Relaxed structures from a DFT study of interstitial Mo inside the layer in free-standing monolayer 2H-MoTe2

They can include metastable forms and reference structures, such as a clean host or a free molecule. Learned potentials proposed many of the starting structures, and made any amorphous part.

A slab (Mo37Te72), relaxed in HSE06:
109
Lattice="21.0747 0 0 -10.5374 18.2512 0 0 0 20" pbc="T T F"
Te -0.001 2.312 8.147
Te -1.763 5.303 8.118
Te 1.763 5.304 8.117
Te -5.144 17.153 8.111
Te 5.145 17.153 8.112
Te 7.007 2.016 8.216
Te 10.538 2.03 8.204
Te 14.068 2.016 8.216
Te 5.252 5.067 8.213
Te 8.774 5.061 8.222
Te 12.301 5.061 8.223
Te 15.823 5.067 8.214
Te 7.03 8.104 8.21
Te 10.538 8.095 8.202
Te 14.045 8.104 8.21
Te -3.539 8.175 8.217
Te 0 8.225 8.199
Te 3.54 8.175 8.216
Te 8.768 11.129 8.226
Te 12.307 11.129 8.226
Te -5.263 11.154 8.19
Te -1.753 11.182 8.203
Te 1.753 11.182 8.202
Te 5.264 11.154 8.19
Te 10.538 14.118 8.17
Te -6.985 14.169 8.226
Te -3.476 14.162 8.205
Te 0 14.195 8.195
Te 3.477 14.162 8.205
Te 6.986 14.17 8.226
Te -1.739 17.23 8.222
Te 1.74 17.23 8.222
Te 3.419 1.979 8.307
Te 17.655 1.979 8.308
Te -8.764 17.142 8.262
Te 8.768 17.144 8.264
Mo 10.538 0.016 10
Mo 1.42 0.903 9.998
Mo 19.654 0.905 10.002
Mo 5.265 3.046 9.999
Mo 8.777 3.021 10
Mo 12.298 3.022 10
Mo 15.809 3.047 10.001
Mo -1.701 3.471 10.001
Mo 1.701 3.471 9.999
Mo -3.513 6.141 10.001
Mo 3.513 6.141 9.999
Mo 7.002 6.078 10
Mo 10.537 6.078 10
Mo 14.073 6.078 10
Mo 0 6.218 10
Mo 8.787 9.091 10
Mo 12.288 9.091 10
Mo -1.761 9.178 10
Mo 1.761 9.178 10
Mo 5.292 9.156 10
Mo 15.783 9.156 10
Mo -6.979 12.137 10
Mo -3.51 12.147 10
Mo 3.51 12.147 10
Mo 6.98 12.137 10
Mo 10.538 12.141 10
Mo 0 12.188 10
Mo 8.817 15.052 10
Mo 12.259 15.051 10
Mo -5.184 15.207 10
Mo -1.736 15.185 10
Mo 1.736 15.185 10
Mo 5.185 15.207 10
Mo -6.779 17.983 10
Mo 6.78 17.984 10.001
Mo -3.516 18.23 10
Mo 3.517 18.23 10
Te 3.419 1.979 11.691
Te 17.654 1.979 11.693
Te -8.766 17.143 11.737
Te 8.765 17.143 11.738
Te 7.007 2.016 11.784
Te 10.537 2.03 11.796
Te 14.068 2.016 11.784
Te 5.252 5.066 11.786
Te 8.774 5.061 11.777
Te 12.301 5.061 11.778
Te 15.822 5.067 11.787
Te 7.03 8.104 11.79
Te 10.537 8.095 11.798
Te 14.045 8.104 11.79
Te -3.539 8.175 11.784
Te 0 8.225 11.801
Te 3.54 8.174 11.783
Te 8.768 11.129 11.774
Te 12.307 11.129 11.774
Te -5.263 11.154 11.81
Te -1.753 11.182 11.798
Te 1.753 11.182 11.798
Te 5.264 11.154 11.81
Te 10.538 14.118 11.83
Te -6.985 14.17 11.775
Te -3.477 14.162 11.795
Te 0 14.195 11.806
Te 3.477 14.162 11.795
Te 6.986 14.17 11.775
Te -1.739 17.23 11.778
Te 1.739 17.23 11.778
Te 0.001 2.312 11.853
Te -1.763 5.304 11.883
Te 1.763 5.303 11.882
Te -5.144 17.153 11.888
Te 5.145 17.153 11.889

A slab (Mo37Te72, net moment 2 μB), relaxed in HSE06:
109
Lattice="21.0747 0 0 -10.5374 18.2512 0 0 0 20" pbc="T T F"
Te 0 2.276 8.149
Te -1.762 5.28 8.12
Te 1.762 5.281 8.12
Te -5.11 17.144 8.117
Te 5.111 17.145 8.118
Te 7.015 2.017 8.216
Te 10.537 2.036 8.208
Te 14.06 2.016 8.216
Te 5.256 5.066 8.218
Te 8.777 5.07 8.22
Te 12.298 5.07 8.22
Te 15.818 5.065 8.218
Te 7.033 8.108 8.205
Te 10.537 8.117 8.216
Te 14.042 8.108 8.206
Te -3.535 8.16 8.214
Te 0 8.208 8.204
Te 3.535 8.16 8.214
Te -5.257 11.142 8.206
Te 5.257 11.142 8.206
Te -1.748 11.167 8.198
Te 1.748 11.167 8.198
Te 8.769 11.156 8.218
Te 12.306 11.156 8.218
Te -6.908 14.142 8.153
Te 6.908 14.143 8.153
Te -3.452 14.154 8.204
Te 0 14.182 8.195
Te 3.453 14.154 8.205
Te -8.69 17.131 8.245
Te 8.693 17.133 8.246
Te -1.724 17.227 8.215
Te 1.725 17.227 8.215
Te 3.43 1.973 8.308
Te 17.645 1.973 8.309
Te 10.537 14.214 8.273
Mo 10.538 0.014 10
Mo 1.432 0.869 9.999
Mo 19.643 0.871 10.001
Mo 5.272 3.041 10
Mo 8.777 3.032 10
Mo 12.298 3.032 10.001
Mo 15.803 3.042 10.001
Mo -1.697 3.44 10.001
Mo 1.698 3.439 9.999
Mo -3.507 6.131 10.001
Mo 3.507 6.132 10
Mo 7.01 6.087 10
Mo 10.537 6.086 10
Mo 14.065 6.087 10.001
Mo 0 6.198 10
Mo 5.289 9.132 10
Mo 8.77 9.12 10
Mo 12.304 9.12 10.001
Mo 15.786 9.132 10.001
Mo -1.763 9.169 10.001
Mo 1.763 9.169 10.001
Mo -3.49 12.142 10.001
Mo 3.49 12.142 10.001
Mo 10.537 12.132 10
Mo -6.981 12.162 10
Mo 0 12.17 10.001
Mo 6.982 12.163 10
Mo -8.587 15.057 10
Mo 8.587 15.057 10
Mo -5.167 15.181 10
Mo -1.723 15.186 10
Mo 1.724 15.186 10.001
Mo 5.168 15.181 10.001
Mo -6.741 17.991 10
Mo 6.742 17.993 10.001
Mo -3.487 18.226 10
Mo 3.487 18.226 10
Te 3.43 1.972 11.692
Te 17.645 1.973 11.692
Te 10.537 14.215 11.727
Te 7.015 2.016 11.784
Te 10.537 2.037 11.793
Te 14.06 2.016 11.785
Te 5.256 5.065 11.783
Te 8.777 5.07 11.78
Te 12.298 5.069 11.781
Te 15.818 5.065 11.783
Te 7.033 8.108 11.796
Te 10.537 8.117 11.785
Te 14.042 8.108 11.796
Te -3.535 8.16 11.787
Te 0 8.208 11.797
Te 3.535 8.16 11.787
Te -5.257 11.142 11.795
Te 5.257 11.142 11.795
Te -1.748 11.167 11.803
Te 1.748 11.167 11.803
Te 8.769 11.156 11.782
Te 12.306 11.157 11.782
Te -6.908 14.143 11.847
Te 6.908 14.142 11.848
Te -3.452 14.154 11.796
Te 0 14.182 11.806
Te 3.453 14.154 11.796
Te -8.692 17.132 11.754
Te 8.692 17.132 11.755
Te -1.725 17.227 11.786
Te 1.725 17.227 11.786
Te 0.001 2.276 11.851
Te -1.762 5.281 11.881
Te 1.762 5.28 11.88
Te -5.111 17.145 11.882
Te 5.111 17.145 11.883

A slab (Mo37Te72), relaxed in HSE06:
109
Lattice="21.0747 0 0 -10.5374 18.2512 0 0 0 20" pbc="T T F"
Te 0 2.294 8.145
Te -1.761 5.293 8.116
Te 1.762 5.293 8.117
Te -5.134 17.149 8.113
Te 5.134 17.149 8.113
Te 7.011 2.015 8.217
Te 10.538 2.031 8.205
Te 14.065 2.015 8.217
Te 5.254 5.065 8.213
Te 8.775 5.063 8.222
Te 12.3 5.063 8.222
Te 15.821 5.065 8.214
Te 7.031 8.104 8.208
Te 10.538 8.102 8.207
Te 14.045 8.104 8.208
Te -3.537 8.165 8.216
Te 0 8.216 8.199
Te 3.537 8.165 8.216
Te -5.257 11.145 8.193
Te 5.258 11.145 8.193
Te 8.766 11.138 8.224
Te 12.309 11.138 8.224
Te -1.75 11.174 8.2
Te 1.751 11.174 8.2
Te 10.538 14.143 8.205
Te -6.953 14.155 8.198
Te -3.468 14.157 8.206
Te 0 14.189 8.195
Te 3.468 14.157 8.206
Te 6.954 14.155 8.198
Te -1.734 17.228 8.219
Te 1.734 17.228 8.219
Te 3.423 1.978 8.308
Te 17.652 1.978 8.309
Te -8.739 17.139 8.257
Te 8.738 17.138 8.257
Mo 10.538 0.014 10
Mo 1.426 0.894 10.001
Mo 19.649 0.894 10
Mo 5.268 3.045 10
Mo 8.778 3.024 10
Mo 12.297 3.024 10
Mo 15.807 3.046 10
Mo -1.695 3.461 10
Mo 1.695 3.461 10
Mo -3.51 6.132 10
Mo 3.51 6.132 10
Mo 7.004 6.08 10
Mo 10.538 6.08 10
Mo 14.071 6.08 10
Mo 0 6.209 10
Mo 5.29 9.145 10
Mo 8.78 9.099 10
Mo 12.295 9.099 10
Mo 15.785 9.145 10
Mo -1.76 9.172 10
Mo 1.76 9.171 10
Mo -6.972 12.142 10
Mo -3.502 12.141 10
Mo 3.502 12.141 10
Mo 6.973 12.142 10
Mo 10.538 12.133 10
Mo 0 12.18 10
Mo 8.725 15.053 10
Mo 12.351 15.052 10
Mo -5.18 15.197 10
Mo -1.731 15.185 10
Mo 1.731 15.184 10
Mo 5.18 15.197 10
Mo -6.765 17.988 10
Mo 6.765 17.987 10
Mo -3.506 18.226 10
Mo 3.507 18.226 10
Te 3.423 1.978 11.692
Te 17.652 1.978 11.692
Te -8.738 17.138 11.743
Te 8.739 17.138 11.743
Te 7.011 2.015 11.783
Te 10.537 2.031 11.795
Te 14.065 2.015 11.783
Te 5.254 5.065 11.786
Te 8.775 5.063 11.778
Te 12.3 5.063 11.778
Te 15.821 5.065 11.787
Te 7.031 8.104 11.792
Te 10.537 8.102 11.792
Te 14.044 8.104 11.792
Te -3.537 8.165 11.784
Te 0 8.216 11.801
Te 3.537 8.165 11.784
Te -5.257 11.145 11.807
Te 5.258 11.145 11.806
Te 8.766 11.138 11.775
Te 12.309 11.138 11.775
Te -1.75 11.174 11.8
Te 1.751 11.174 11.799
Te 10.538 14.143 11.794
Te -6.953 14.155 11.802
Te -3.468 14.157 11.794
Te 0 14.189 11.805
Te 3.469 14.157 11.794
Te 6.954 14.155 11.802
Te -1.734 17.228 11.781
Te 1.734 17.228 11.781
Te 0 2.294 11.855
Te -1.761 5.293 11.884
Te 1.762 5.293 11.883
Te -5.134 17.149 11.887
Te 5.134 17.149 11.887

A slab (Mo37Te72, charge -1, net moment 1 μB), relaxed in r2SCAN+rVV10:
109
Lattice="21.2375 0 0 -10.6187 18.3922 0 0 0 20" pbc="T T F"
Te -0.004 2.323 8.146
Te -1.767 5.344 8.109
Te 1.789 5.329 8.101
Te -5.194 17.283 8.105
Te 5.168 17.263 8.106
Te 7.055 2.025 8.208
Te 10.62 2.034 8.202
Te 14.179 1.992 8.215
Te 5.296 5.097 8.209
Te 8.852 5.089 8.218
Te 12.417 5.081 8.214
Te 15.987 5.092 8.238
Te 10.631 8.146 8.203
Te 3.565 8.227 8.209
Te 7.09 8.155 8.201
Te 14.167 8.155 8.204
Te -3.554 8.257 8.188
Te -0.002 8.279 8.21
Te -5.304 11.237 8.191
Te 5.3 11.223 8.188
Te 8.84 11.208 8.222
Te 12.404 11.211 8.215
Te -1.767 11.273 8.189
Te 1.761 11.26 8.189
Te 10.613 14.235 8.181
Te -7.037 14.272 8.209
Te -3.512 14.27 8.195
Te -0.011 14.295 8.189
Te 3.497 14.26 8.209
Te 7.026 14.252 8.197
Te -8.839 17.271 8.249
Te 1.729 17.339 8.199
Te -1.763 17.355 8.216
Te 3.442 1.985 8.301
Te 17.808 1.968 8.295
Te 8.801 17.256 8.263
Mo 1.423 0.899 10
Mo 19.81 0.892 9.999
Mo 8.84 3.033 10
Mo 12.396 3.029 10
Mo 15.937 3.017 10
Mo 5.299 3.059 10
Mo -1.72 3.491 9.999
Mo 1.722 3.491 10
Mo 7.065 6.118 10
Mo 10.636 6.106 10
Mo 14.187 6.119 10
Mo 0.025 6.235 10
Mo 3.539 6.181 10
Mo -3.476 6.253 10
Mo -5.316 9.216 10
Mo 5.335 9.206 10
Mo 8.856 9.152 10
Mo 12.398 9.162 10
Mo -1.793 9.268 10
Mo 1.781 9.251 10
Mo -7.04 12.232 10
Mo -3.532 12.246 10
Mo 3.526 12.222 10
Mo 7.03 12.224 10
Mo 10.625 12.224 10
Mo -0.002 12.273 10
Mo 8.827 15.145 10
Mo 12.382 15.173 10
Mo -5.233 15.319 10
Mo -1.762 15.294 10
Mo 1.729 15.299 10
Mo 5.242 15.299 10
Mo -6.841 18.117 10
Mo 6.8 18.126 10
Mo 3.507 18.302 10
Mo -3.552 18.363 10
Mo -0.004 18.388 10
Te 3.442 1.985 11.699
Te 17.808 1.968 11.704
Te 8.801 17.256 11.735
Te 7.055 2.025 11.792
Te 10.62 2.033 11.798
Te 14.179 1.992 11.785
Te 5.296 5.098 11.791
Te 8.852 5.089 11.782
Te 12.417 5.081 11.785
Te 15.987 5.092 11.762
Te 10.631 8.146 11.797
Te 3.564 8.227 11.791
Te 7.09 8.155 11.799
Te 14.167 8.154 11.795
Te -3.554 8.256 11.812
Te -0.002 8.279 11.789
Te -5.304 11.237 11.809
Te 5.3 11.224 11.812
Te 8.84 11.208 11.778
Te 12.404 11.211 11.785
Te -1.767 11.273 11.81
Te 1.761 11.26 11.811
Te 10.613 14.235 11.818
Te -7.038 14.272 11.791
Te -3.512 14.27 11.804
Te -0.011 14.295 11.811
Te 3.497 14.26 11.79
Te 7.026 14.252 11.803
Te -8.84 17.271 11.751
Te 1.729 17.339 11.801
Te -1.763 17.355 11.784
Te -0.004 2.323 11.853
Te -1.768 5.343 11.89
Te 1.788 5.329 11.899
Te -5.194 17.283 11.895
Te 5.168 17.263 11.893

A slab (Mo37Te72, charge -1, net moment 3 μB), relaxed in r2SCAN+rVV10:
109
Lattice="21.2375 0 0 -10.6187 18.3922 0 0 0 20" pbc="T T F"
Te -0.001 2.3 8.148
Te -1.772 5.327 8.106
Te 1.773 5.326 8.106
Te -5.161 17.266 8.106
Te 5.158 17.264 8.106
Te 7.058 2.001 8.216
Te 10.618 2.033 8.202
Te 14.177 1.998 8.218
Te 5.275 5.096 8.225
Te 8.838 5.085 8.216
Te 12.401 5.084 8.216
Te 15.965 5.095 8.228
Te -3.56 8.235 8.198
Te 3.559 8.233 8.199
Te 7.085 8.156 8.199
Te 10.619 8.156 8.212
Te 14.153 8.155 8.2
Te -0.001 8.273 8.212
Te -5.306 11.227 8.202
Te 5.305 11.226 8.201
Te 8.842 11.225 8.209
Te 12.395 11.225 8.209
Te -1.764 11.259 8.187
Te 1.762 11.258 8.187
Te -6.986 14.247 8.155
Te 6.985 14.245 8.153
Te -3.492 14.263 8.203
Te -0.002 14.284 8.185
Te 3.49 14.262 8.204
Te -8.767 17.263 8.235
Te -1.736 17.341 8.201
Te 1.732 17.339 8.199
Te 8.762 17.261 8.238
Te 3.438 1.975 8.303
Te 17.799 1.973 8.303
Te 10.618 14.309 8.254
Mo 1.427 0.869 10
Mo 19.808 0.87 10
Mo 5.302 3.041 10
Mo 8.842 3.031 10
Mo 12.393 3.031 10
Mo 15.932 3.038 10
Mo -1.709 3.478 10
Mo 1.709 3.477 10
Mo 7.064 6.123 10
Mo 10.62 6.107 10
Mo 14.174 6.123 10
Mo -3.496 6.214 10
Mo 0.001 6.229 10
Mo 3.5 6.209 10
Mo 5.33 9.199 9.999
Mo 8.84 9.177 9.999
Mo 12.398 9.177 10
Mo 15.908 9.2 10
Mo -1.791 9.256 10
Mo 1.789 9.254 10
Mo -7.054 12.25 10
Mo -3.522 12.235 10
Mo 3.521 12.232 9.999
Mo 7.052 12.248 9.999
Mo 10.619 12.219 9.999
Mo -0.001 12.264 9.999
Mo -8.689 15.181 9.999
Mo 8.686 15.177 9.999
Mo -5.236 15.293 9.999
Mo -1.735 15.296 9.999
Mo 1.731 15.297 9.999
Mo 5.237 15.291 9.999
Mo -6.794 18.123 10
Mo 6.788 18.123 10
Mo -3.514 18.312 9.999
Mo 3.508 18.305 10
Mo -0.001 18.382 9.999
Te 3.438 1.975 11.696
Te 17.799 1.973 11.697
Te 10.618 14.309 11.745
Te 7.058 2.001 11.783
Te 10.618 2.032 11.797
Te 14.176 1.998 11.782
Te 5.275 5.096 11.774
Te 8.838 5.085 11.783
Te 12.401 5.084 11.784
Te 15.965 5.096 11.772
Te -3.56 8.236 11.802
Te 3.559 8.233 11.8
Te 7.085 8.156 11.8
Te 10.619 8.156 11.787
Te 14.153 8.155 11.8
Te -0.001 8.273 11.788
Te -5.306 11.227 11.798
Te 5.305 11.226 11.798
Te 8.842 11.225 11.789
Te 12.395 11.226 11.79
Te -1.764 11.26 11.812
Te 1.762 11.258 11.812
Te -6.986 14.248 11.844
Te 6.985 14.245 11.845
Te -3.492 14.263 11.796
Te -0.002 14.284 11.813
Te 3.49 14.262 11.795
Te -8.767 17.262 11.764
Te -1.736 17.341 11.797
Te 1.732 17.339 11.8
Te 8.762 17.261 11.761
Te -0.001 2.3 11.851
Te -1.772 5.327 11.894
Te 1.773 5.326 11.894
Te -5.161 17.266 11.893
Te 5.157 17.264 11.894

A slab (Mo37Te72, charge -1, net moment 5 μB), relaxed in r2SCAN+rVV10:
109
Lattice="21.2375 0 0 -10.6187 18.3922 0 0 0 20" pbc="T T F"
Te 0.003 2.232 8.143
Te -1.772 5.291 8.111
Te 1.776 5.291 8.111
Te -5.131 17.262 8.101
Te 5.135 17.261 8.101
Te 7.074 2.02 8.207
Te 10.621 2.043 8.199
Te 14.167 2.02 8.208
Te 5.295 5.097 8.208
Te 8.844 5.1 8.217
Te 12.397 5.1 8.217
Te 15.947 5.097 8.208
Te -3.557 8.209 8.207
Te 0.002 8.249 8.2
Te 3.561 8.209 8.207
Te 7.09 8.169 8.201
Te 10.621 8.178 8.21
Te 14.151 8.169 8.201
Te -5.296 11.222 8.2
Te -1.758 11.239 8.19
Te 1.761 11.239 8.189
Te 5.299 11.222 8.2
Te 8.847 11.254 8.214
Te 12.394 11.254 8.213
Te -6.963 14.251 8.152
Te -3.476 14.251 8.198
Te 0.002 14.279 8.19
Te 3.479 14.251 8.198
Te 6.967 14.25 8.151
Te -8.715 17.277 8.184
Te -1.73 17.348 8.205
Te 1.734 17.348 8.205
Te 8.719 17.277 8.185
Te 3.474 1.95 8.325
Te 17.767 1.95 8.325
Te 10.62 14.375 8.272
Mo 10.621 0.003 10
Mo 1.472 0.837 10
Mo 19.768 0.838 10
Mo 8.85 3.042 10
Mo 12.391 3.042 10
Mo 5.329 3.061 10
Mo 15.913 3.061 10
Mo -1.727 3.453 10
Mo 1.731 3.453 10
Mo 7.064 6.13 10
Mo 10.621 6.13 10
Mo 14.177 6.13 10
Mo -3.531 6.173 10
Mo 0.002 6.227 10
Mo 3.535 6.173 10
Mo -1.775 9.229 10
Mo 1.779 9.229 10
Mo 5.33 9.198 10
Mo 8.845 9.197 10
Mo 12.396 9.197 10
Mo 15.911 9.198 10
Mo -3.512 12.225 10
Mo 3.515 12.224 10
Mo -7.036 12.255 10
Mo 0.002 12.251 10
Mo 7.039 12.255 10
Mo 10.62 12.261 10
Mo -8.638 15.214 10
Mo 8.641 15.214 10
Mo -5.207 15.285 10
Mo -1.734 15.294 10
Mo 1.738 15.295 10
Mo 5.211 15.284 10
Mo -6.749 18.101 10
Mo 6.753 18.102 10
Mo -3.5 18.348 10
Mo 3.503 18.347 10
Te 3.474 1.95 11.675
Te 17.767 1.949 11.675
Te 10.62 14.375 11.728
Te 7.074 2.02 11.793
Te 10.621 2.043 11.801
Te 14.167 2.02 11.792
Te 5.295 5.097 11.792
Te 8.844 5.1 11.783
Te 12.397 5.1 11.783
Te 15.947 5.097 11.792
Te -3.557 8.209 11.794
Te 0.002 8.249 11.8
Te 3.561 8.209 11.794
Te 7.09 8.169 11.799
Te 10.621 8.178 11.79
Te 14.151 8.169 11.799
Te -5.296 11.222 11.801
Te -1.758 11.239 11.811
Te 1.761 11.239 11.811
Te 5.299 11.222 11.8
Te 8.847 11.254 11.787
Te 12.394 11.254 11.787
Te -6.963 14.251 11.848
Te -3.476 14.251 11.802
Te 0.002 14.279 11.81
Te 3.479 14.251 11.802
Te 6.967 14.251 11.849
Te -8.715 17.277 11.816
Te -1.73 17.348 11.795
Te 1.734 17.348 11.795
Te 8.719 17.277 11.815
Te 0.002 2.232 11.857
Te -1.772 5.291 11.889
Te 1.776 5.291 11.889
Te -5.131 17.262 11.899
Te 5.135 17.261 11.899

A slab (Mo37Te72, charge -1, net moment 1 μB), relaxed in HSE06:
109
Lattice="21.0747 0 0 -10.5374 18.2512 0 0 0 20" pbc="T T F"
Te -1.744 5.319 8.115
Te 1.775 5.303 8.108
Te 5.112 17.136 8.118
Te -5.147 17.156 8.113
Te 7.005 2.017 8.215
Te 10.535 2.026 8.21
Te 14.045 1.972 8.206
Te -0.004 2.313 8.154
Te 12.326 5.05 8.221
Te 5.262 5.071 8.217
Te 8.788 5.06 8.223
Te 7.04 8.102 8.207
Te 10.554 8.094 8.216
Te 14.061 8.098 8.208
Te -3.524 8.207 8.188
Te -0.001 8.231 8.216
Te 3.54 8.172 8.218
Te 5.256 11.142 8.196
Te 8.77 11.135 8.229
Te 12.312 11.138 8.22
Te -5.26 11.155 8.202
Te -1.753 11.195 8.196
Te 1.747 11.18 8.195
Te 6.947 14.142 8.187
Te 10.532 14.149 8.213
Te -6.96 14.162 8.197
Te -3.48 14.168 8.201
Te -0.014 14.19 8.195
Te 3.46 14.156 8.217
Te -1.749 17.229 8.221
Te 1.703 17.208 8.203
Te 3.418 1.987 8.31
Te 17.668 1.972 8.307
Te 15.876 5.056 8.264
Te -8.754 17.148 8.261
Te 8.708 17.135 8.277
Mo 10.528 0.002 10
Mo 1.42 0.908 9.999
Mo 19.648 0.902 10.001
Mo 5.27 3.049 10
Mo 8.771 3.022 10
Mo 12.299 3.011 10
Mo 15.769 2.97 10
Mo -1.687 3.489 10.001
Mo 1.702 3.482 10
Mo 3.516 6.139 10
Mo 7.017 6.082 10
Mo 10.557 6.063 10
Mo 14.076 6.085 10
Mo -3.422 6.231 10
Mo 0.033 6.207 10
Mo -5.273 9.146 10
Mo 5.298 9.141 10
Mo 8.787 9.095 10
Mo 12.313 9.106 10
Mo -1.78 9.208 10
Mo 1.767 9.19 10
Mo 3.494 12.134 10
Mo 6.97 12.14 10
Mo 10.544 12.131 10
Mo -6.983 12.151 10
Mo -3.501 12.163 10
Mo -0.002 12.185 10
Mo 8.696 15.034 10
Mo 12.351 15.063 10
Mo -5.186 15.204 10
Mo -1.748 15.185 10
Mo 1.706 15.187 10
Mo 5.19 15.182 10
Mo -6.777 17.992 10
Mo 6.727 18.006 10
Mo -3.519 18.232 10
Mo 3.459 18.167 10
Te 3.418 1.988 11.689
Te 17.669 1.972 11.693
Te 15.876 5.056 11.737
Te -8.757 17.149 11.739
Te 8.706 17.134 11.723
Te 7.005 2.017 11.785
Te 10.535 2.027 11.79
Te 14.045 1.972 11.794
Te -0.002 2.312 11.847
Te 12.326 5.05 11.779
Te 5.262 5.071 11.782
Te 8.788 5.06 11.777
Te 7.04 8.102 11.793
Te 10.554 8.094 11.784
Te 14.061 8.098 11.792
Te -3.524 8.207 11.812
Te -0.001 8.231 11.784
Te 3.54 8.172 11.782
Te 5.256 11.142 11.804
Te 8.77 11.135 11.771
Te 12.312 11.138 11.78
Te -5.26 11.155 11.798
Te -1.753 11.195 11.804
Te 1.747 11.18 11.805
Te 6.946 14.142 11.813
Te 10.532 14.149 11.787
Te -6.96 14.163 11.803
Te -3.48 14.168 11.799
Te -0.014 14.19 11.805
Te 3.46 14.156 11.784
Te -1.749 17.229 11.779
Te 1.703 17.208 11.797
Te -1.744 5.32 11.885
Te 1.775 5.303 11.892
Te 5.111 17.136 11.882
Te -5.147 17.156 11.886

A slab (Mo37Te72, charge -1, net moment 3 μB), relaxed in HSE06:
109
Lattice="21.0747 0 0 -10.5374 18.2512 0 0 0 20" pbc="T T F"
Te 0 2.266 8.139
Te -1.726 5.305 8.109
Te 1.777 5.285 8.109
Te -6.915 14.144 8.147
Te 6.901 14.136 8.143
Te -5.125 17.149 8.12
Te 5.094 17.142 8.125
Te 7.008 2.014 8.213
Te 10.523 2.028 8.214
Te 14.004 1.964 8.169
Te 5.269 5.07 8.22
Te 8.788 5.066 8.219
Te 12.323 5.051 8.223
Te 7.045 8.108 8.204
Te 10.557 8.108 8.227
Te 14.062 8.097 8.2
Te -3.518 8.193 8.185
Te 0.003 8.224 8.219
Te 3.541 8.161 8.216
Te -5.257 11.144 8.218
Te 5.258 11.139 8.209
Te -1.748 11.185 8.191
Te 1.748 11.174 8.194
Te 8.774 11.157 8.22
Te 12.309 11.155 8.216
Te -3.464 14.161 8.201
Te -0.013 14.181 8.195
Te 3.447 14.154 8.209
Te -1.741 17.224 8.213
Te 1.696 17.206 8.207
Te 3.427 1.989 8.313
Te 17.651 2 8.322
Te 15.881 5.038 8.286
Te 10.532 14.224 8.279
Te -8.706 17.141 8.251
Te 8.665 17.139 8.268
Mo 1.43 0.89 10
Mo 19.633 0.898 10
Mo 15.684 2.922 10
Mo 5.277 3.046 10
Mo 8.762 3.03 10
Mo 12.296 3.005 10
Mo -1.632 3.485 10
Mo 1.685 3.461 10
Mo 3.515 6.129 10
Mo 7.026 6.09 10
Mo 10.553 6.064 10
Mo 14.067 6.095 10
Mo -3.391 6.223 10
Mo 0.042 6.197 10
Mo 5.299 9.128 10
Mo 8.779 9.12 10
Mo 12.331 9.123 10
Mo 15.803 9.119 10
Mo -1.781 9.204 10
Mo 1.775 9.186 10
Mo 3.487 12.141 10
Mo 10.542 12.131 10
Mo -6.99 12.17 10
Mo -3.484 12.159 10
Mo -0.002 12.173 10
Mo 6.982 12.161 10
Mo 8.564 15.039 10
Mo -8.582 15.06 10
Mo -5.178 15.183 10
Mo -1.739 15.187 10
Mo 1.705 15.18 10
Mo 5.17 15.172 10
Mo -6.75 18.003 10
Mo 6.707 18.021 10
Mo -3.497 18.225 10
Mo -0.018 18.249 10
Mo 3.441 18.192 10
Te 3.427 1.989 11.687
Te 17.651 2 11.678
Te 15.881 5.038 11.714
Te 10.532 14.224 11.721
Te -8.705 17.14 11.749
Te 8.666 17.139 11.732
Te 7.008 2.014 11.787
Te 10.523 2.028 11.786
Te 14.004 1.964 11.831
Te 5.269 5.07 11.78
Te 8.788 5.066 11.781
Te 12.323 5.051 11.777
Te 7.045 8.108 11.796
Te 10.557 8.108 11.773
Te 14.062 8.097 11.8
Te -3.518 8.193 11.815
Te 0.003 8.224 11.781
Te 3.541 8.161 11.784
Te -5.257 11.144 11.782
Te 5.258 11.139 11.791
Te -1.748 11.185 11.809
Te 1.748 11.174 11.806
Te 8.774 11.157 11.78
Te 12.309 11.155 11.784
Te -3.464 14.161 11.799
Te -0.013 14.181 11.805
Te 3.447 14.154 11.791
Te -1.741 17.224 11.787
Te 1.696 17.206 11.793
Te 0 2.266 11.861
Te -1.726 5.305 11.891
Te 1.777 5.285 11.891
Te -6.914 14.144 11.853
Te 6.901 14.136 11.857
Te -5.125 17.149 11.88
Te 5.094 17.142 11.876
